Relaxed structures: Fm-3m SrF2(111) on P-31m SrSb2O6(11-20)

7 cells of SrF2(111) on 2 of SrSb2O6(11-20), with [2-31] along [1-101]; the film is strained by −1.0% and −2.1% in the plane and +1.5% along its normal. The learned potential PET-MAD placed the film on the substrate, for up to three pairs of terminations. DFT then relaxed up to 6 Å on each side of the interface, with the rest of the substrate held and the rest of the film rigid, and the same atoms of each slab alone.

The interface (84 F, 84 O, 28 Sb and 56 Sr atoms), relaxed in r2SCAN+rVV10:
252
Lattice="5.3474 9.1558 0 -5.3474 9.1558 0 0 0 51.2" pbc="T T F"
O -3.76 7.448 6.733
O 1.588 7.448 6.733
O -3.759 10.859 6.736
O 1.588 10.859 6.736
O 1.15 4.577 7.317
O 1.15 13.732 7.317
Sr -5.229 9.154 7.748
Sr 0.118 9.154 7.748
Sb -3.043 6.115 7.797
Sb 2.304 6.115 7.797
Sb -3.044 12.194 7.799
Sb 2.303 12.194 7.799
O -1.768 4.576 8.063
O -1.768 13.732 8.063
O -1.649 7.312 8.725
O 3.698 7.312 8.725
O -1.65 10.996 8.725
O 3.697 10.996 8.725
O 1.461 2.849 9.559
O 1.457 6.308 9.554
O 1.461 12.005 9.559
O 1.457 15.464 9.554
O -3.776 9.155 9.767
O 1.571 9.155 9.767
Sr -0.131 4.577 10.321
Sr -0.131 13.733 10.321
Sb -2.668 7.623 10.421
Sb 2.68 7.623 10.421
Sb -2.666 10.686 10.423
Sb 2.681 10.686 10.423
O -1.534 9.153 11.025
O 3.814 9.153 11.025
O -1.559 2.849 11.422
O -1.562 6.303 11.422
O -1.559 12.005 11.422
O -1.562 15.459 11.422
O -3.781 7.43 12.076
O 1.566 7.43 12.076
O -3.781 10.881 12.076
O 1.566 10.881 12.076
O 1.566 4.578 12.422
O 1.566 13.734 12.422
Sr 0 0 13.072
Sb -2.674 6.104 13.072
Sb 2.674 6.104 13.072
Sr 0 9.156 13.072
Sb -2.674 12.208 13.072
Sb 2.674 12.208 13.072
O -1.566 4.578 13.723
O -1.566 13.734 13.723
O -1.566 7.43 14.069
O 3.781 7.43 14.069
O -1.566 10.881 14.069
O 3.781 10.881 14.069
O 1.566 2.852 14.719
O 1.566 6.303 14.719
O 1.566 12.008 14.719
O 1.566 15.459 14.719
O -3.781 9.156 15.065
O 1.566 9.156 15.065
Sr 0 4.578 15.715
Sb -2.674 7.63 15.715
Sb 2.674 7.63 15.715
Sb -2.674 10.682 15.715
Sb 2.674 10.682 15.715
Sr 0 13.734 15.715
O -1.566 9.156 16.366
O 3.781 9.156 16.366
O -1.566 2.852 16.712
O -1.566 6.303 16.712
O -1.566 12.008 16.712
O -1.566 15.459 16.712
O -3.781 7.43 17.362
O 1.566 7.43 17.362
O -3.781 10.881 17.362
O 1.566 10.881 17.362
O 1.566 4.578 17.708
O 1.566 13.734 17.708
Sr 0 0 18.358
Sb -2.674 6.104 18.358
Sb 2.674 6.104 18.358
Sr 0 9.156 18.358
Sb -2.674 12.208 18.358
Sb 2.674 12.208 18.358
O -1.566 4.578 19.009
O -1.566 13.734 19.009
O -1.567 10.886 19.337
O -1.56 7.415 19.353
O 3.729 7.447 19.379
O 3.742 10.846 19.352
O 1.572 2.856 20.012
O 1.517 6.304 19.971
O 1.555 12.007 19.995
O 1.593 15.45 20.035
O -3.771 9.14 20.34
O 1.484 9.159 20.449
Sr 0.022 4.602 21.015
Sb -2.648 7.63 21.01
Sb 2.596 7.59 21.025
Sb -2.666 10.678 20.978
Sb 2.649 10.695 21.014
Sr 0.047 13.726 21.043
O -1.525 9.169 21.561
O 3.702 9.123 21.651
O -1.497 2.842 21.941
O -1.504 11.955 22.013
O -1.639 15.369 21.958
O -1.44 6.435 22.072
O -3.71 10.781 22.645
O 1.458 7.281 22.652
O -3.702 7.512 22.707
O 1.588 11.005 22.673
O 1.853 13.848 22.859
O 1.622 4.413 23.035
Sr -0.02 9.245 23.461
Sr 5.174 9.157 23.529
Sb 2.654 6.003 23.65
Sb 2.815 12.288 23.636
Sb -2.537 6.25 23.728
Sb -2.564 12.04 23.695
O -1.692 13.636 24.538
O -1.608 4.683 24.568
O 3.553 7.354 24.588
O 3.79 11.002 24.604
O -1.566 10.789 24.739
O -1.674 7.516 24.913
F 1.343 2.388 25.06
F 1.446 12.441 25.115
F 1.29 15.325 25.075
F 1.356 5.913 25.321
F 1.069 9.625 25.711
F -0.039 17.836 25.931
Sr -3.209 9.197 26.565
Sr -0.846 15.527 26.623
Sr 0.296 7.624 26.729
Sr 3.396 9.973 26.704
Sr -0.228 11.645 26.687
Sr 0.946 3.893 26.781
Sr -2.808 4.97 26.88
F -2.159 13.152 27.418
F 0.357 1.696 27.534
F 2.617 7.81 27.518
F -0.55 5.532 27.589
F -3.818 7.058 27.574
F -1.063 9.45 27.551
F 2.202 11.833 27.606
F 0.367 13.761 27.642
F 1.132 3.81 29.222
F 0.387 7.661 29.195
F -3.368 9.099 29.154
F 3.492 10.171 29.222
F -0.34 11.537 29.204
F -1.092 15.567 29.171
F -2.611 5.037 29.315
Sr -1.829 13.341 29.973
Sr 1.184 15.968 30.031
Sr 0.408 1.57 30.063
Sr -0.363 5.5 30.146
Sr 2.7 8.067 30.086
Sr -1.123 9.419 30.096
Sr 1.935 12.011 30.069
F -1.117 3.304 30.931
F 1.939 5.92 30.931
F -1.881 7.228 30.931
F 1.175 9.844 30.931
F -2.645 11.152 30.931
F 0.411 13.768 30.931
F -0.353 17.692 30.931
F 0.421 1.568 32.588
F -0.343 5.492 32.588
F 2.713 8.108 32.588
F -1.106 9.416 32.588
F 1.949 12.032 32.588
F -1.87 13.34 32.588
F 1.185 15.956 32.588
Sr -1.112 3.309 33.451
Sr 1.944 5.925 33.451
Sr -1.875 7.233 33.451
Sr 1.18 9.849 33.451
Sr -2.639 11.157 33.451
Sr 0.416 13.773 33.451
Sr -0.348 17.697 33.451
F 1.175 3.74 34.314
F -2.645 5.048 34.314
F 0.411 7.664 34.314
F -3.408 8.972 34.314
F 3.467 10.28 34.314
F -0.353 11.588 34.314
F -1.117 15.512 34.314
F -1.106 3.312 35.971
F 1.949 5.928 35.971
F -1.87 7.236 35.971
F 1.185 9.852 35.971
F -2.634 11.16 35.971
F 0.421 13.776 35.971
F -0.343 17.7 35.971
Sr 1.18 3.745 36.835
Sr -2.639 5.053 36.835
Sr 0.416 7.669 36.835
Sr -3.403 8.977 36.835
Sr 3.472 10.285 36.835
Sr -0.348 11.593 36.835
Sr -1.112 15.517 36.835
F 0.411 1.56 37.698
F -0.353 5.484 37.698
F 2.703 8.1 37.698
F -1.117 9.408 37.698
F 1.939 12.024 37.698
F -1.881 13.332 37.698
F 1.175 15.948 37.698
F 1.185 3.748 39.355
F -2.634 5.056 39.355
F 0.421 7.672 39.355
F -3.398 8.98 39.355
F 3.477 10.288 39.355
F -0.343 11.596 39.355
F -1.106 15.52 39.355
Sr 0.417 1.565 40.221
Sr -0.347 5.489 40.221
Sr 2.709 8.105 40.221
Sr -1.111 9.413 40.221
Sr 1.945 12.029 40.221
Sr -1.874 13.337 40.221
Sr 1.181 15.953 40.221
F -1.118 3.305 41.09
F 1.937 5.921 41.09
F -1.882 7.229 41.09
F 1.174 9.845 41.09
F -2.646 11.153 41.09
F 0.41 13.769 41.09
F -0.354 17.693 41.09
F 0.42 1.569 42.715
F -0.344 5.493 42.715
F 2.712 8.108 42.715
F -1.107 9.416 42.715
F 1.948 12.032 42.715
F -1.871 13.34 42.715
F 1.184 15.956 42.715
Sr -1.112 3.31 43.586
Sr 1.944 5.926 43.586
Sr -1.876 7.234 43.586
Sr 1.18 9.85 43.586
Sr -2.64 11.158 43.586
Sr 0.416 13.774 43.586
Sr -0.348 17.698 43.586
F 1.175 3.744 44.441
F -2.644 5.052 44.441
F 0.411 7.668 44.441
F -3.408 8.976 44.441
F 3.467 10.284 44.441
F -0.353 11.592 44.441
F -1.117 15.516 44.441

The strained slab of Fm-3m SrF2(111) alone (84 F and 42 Sr atoms), relaxed in r2SCAN+rVV10:
126
Lattice="5.3474 9.1558 0 -5.3474 9.1558 0 0 0 32" pbc="T T F"
F -1.106 3.312 6.704
F 1.947 5.927 6.703
F -1.872 7.235 6.703
F 1.184 9.851 6.704
F -2.637 11.159 6.702
F 0.419 13.775 6.703
F -0.344 17.698 6.704
Sr 1.179 3.743 7.556
Sr -2.639 5.052 7.557
Sr 0.416 7.667 7.556
Sr -3.404 8.975 7.556
Sr 3.471 10.284 7.557
Sr -0.349 11.591 7.556
Sr -1.112 15.514 7.556
F 0.41 1.558 8.427
F -0.353 5.486 8.428
F 2.703 8.1 8.429
F -1.117 9.408 8.427
F 1.939 12.025 8.426
F -1.881 13.332 8.427
F 1.175 15.947 8.428
F 1.187 3.75 10.053
F -2.633 5.057 10.054
F 0.424 7.674 10.054
F -3.396 8.981 10.053
F 3.478 10.29 10.053
F -0.34 11.596 10.052
F -1.105 15.52 10.053
Sr 0.418 1.564 10.922
Sr -0.346 5.489 10.922
Sr 2.709 8.104 10.922
Sr -1.11 9.412 10.921
Sr 1.945 12.028 10.922
Sr -1.874 13.336 10.922
Sr 1.182 15.952 10.922
F -1.116 3.305 11.787
F 1.94 5.921 11.787
F -1.88 7.229 11.787
F 1.176 9.845 11.787
F -2.643 11.153 11.787
F 0.412 13.769 11.787
F -0.352 17.693 11.787
F 0.423 1.569 13.444
F -0.341 5.493 13.444
F 2.714 8.109 13.444
F -1.105 9.417 13.444
F 1.95 12.033 13.444
F -1.869 13.341 13.444
F 1.186 15.957 13.444
Sr -1.11 3.31 14.308
Sr 1.945 5.926 14.308
Sr -1.874 7.234 14.308
Sr 1.181 9.85 14.308
Sr -2.638 11.158 14.308
Sr 0.417 13.774 14.308
Sr -0.347 17.698 14.308
F 1.176 3.741 15.171
F -2.643 5.049 15.171
F 0.412 7.665 15.171
F -3.407 8.973 15.171
F 3.468 10.281 15.171
F -0.352 11.589 15.171
F -1.116 15.513 15.171
F -1.105 3.313 16.828
F 1.95 5.929 16.828
F -1.869 7.237 16.828
F 1.186 9.853 16.828
F -2.633 11.161 16.828
F 0.423 13.777 16.828
F -0.341 17.701 16.828
Sr 1.181 3.746 17.692
Sr -2.638 5.054 17.692
Sr 0.417 7.67 17.692
Sr -3.402 8.978 17.692
Sr 3.473 10.286 17.692
Sr -0.346 11.594 17.692
Sr -1.11 15.518 17.692
F 0.412 1.561 18.555
F -0.352 5.485 18.555
F 2.704 8.101 18.555
F -1.116 9.409 18.555
F 1.94 12.025 18.555
F -1.88 13.333 18.555
F 1.176 15.949 18.555
F 1.187 3.749 20.212
F -2.633 5.057 20.212
F 0.423 7.673 20.212
F -3.397 8.981 20.212
F 3.478 10.289 20.212
F -0.341 11.597 20.212
F -1.105 15.521 20.212
Sr 0.419 1.566 21.078
Sr -0.345 5.49 21.078
Sr 2.71 8.106 21.078
Sr -1.109 9.414 21.078
Sr 1.946 12.03 21.078
Sr -1.873 13.338 21.078
Sr 1.182 15.954 21.078
F -1.117 3.306 21.946
F 1.939 5.922 21.946
F -1.881 7.23 21.946
F 1.175 9.846 21.946
F -2.645 11.154 21.946
F 0.411 13.77 21.946
F -0.353 17.694 21.946
F 0.422 1.57 23.571
F -0.342 5.494 23.571
F 2.713 8.11 23.571
F -1.106 9.418 23.571
F 1.949 12.033 23.571
F -1.87 13.341 23.571
F 1.185 15.957 23.571
Sr -1.111 3.311 24.443
Sr 1.945 5.927 24.443
Sr -1.875 7.235 24.443
Sr 1.181 9.851 24.443
Sr -2.639 11.159 24.443
Sr 0.417 13.775 24.443
Sr -0.347 17.699 24.443
F 1.176 3.745 25.297
F -2.643 5.053 25.297
F 0.412 7.669 25.297
F -3.407 8.977 25.297
F 3.468 10.285 25.297
F -0.352 11.593 25.297
F -1.116 15.517 25.297
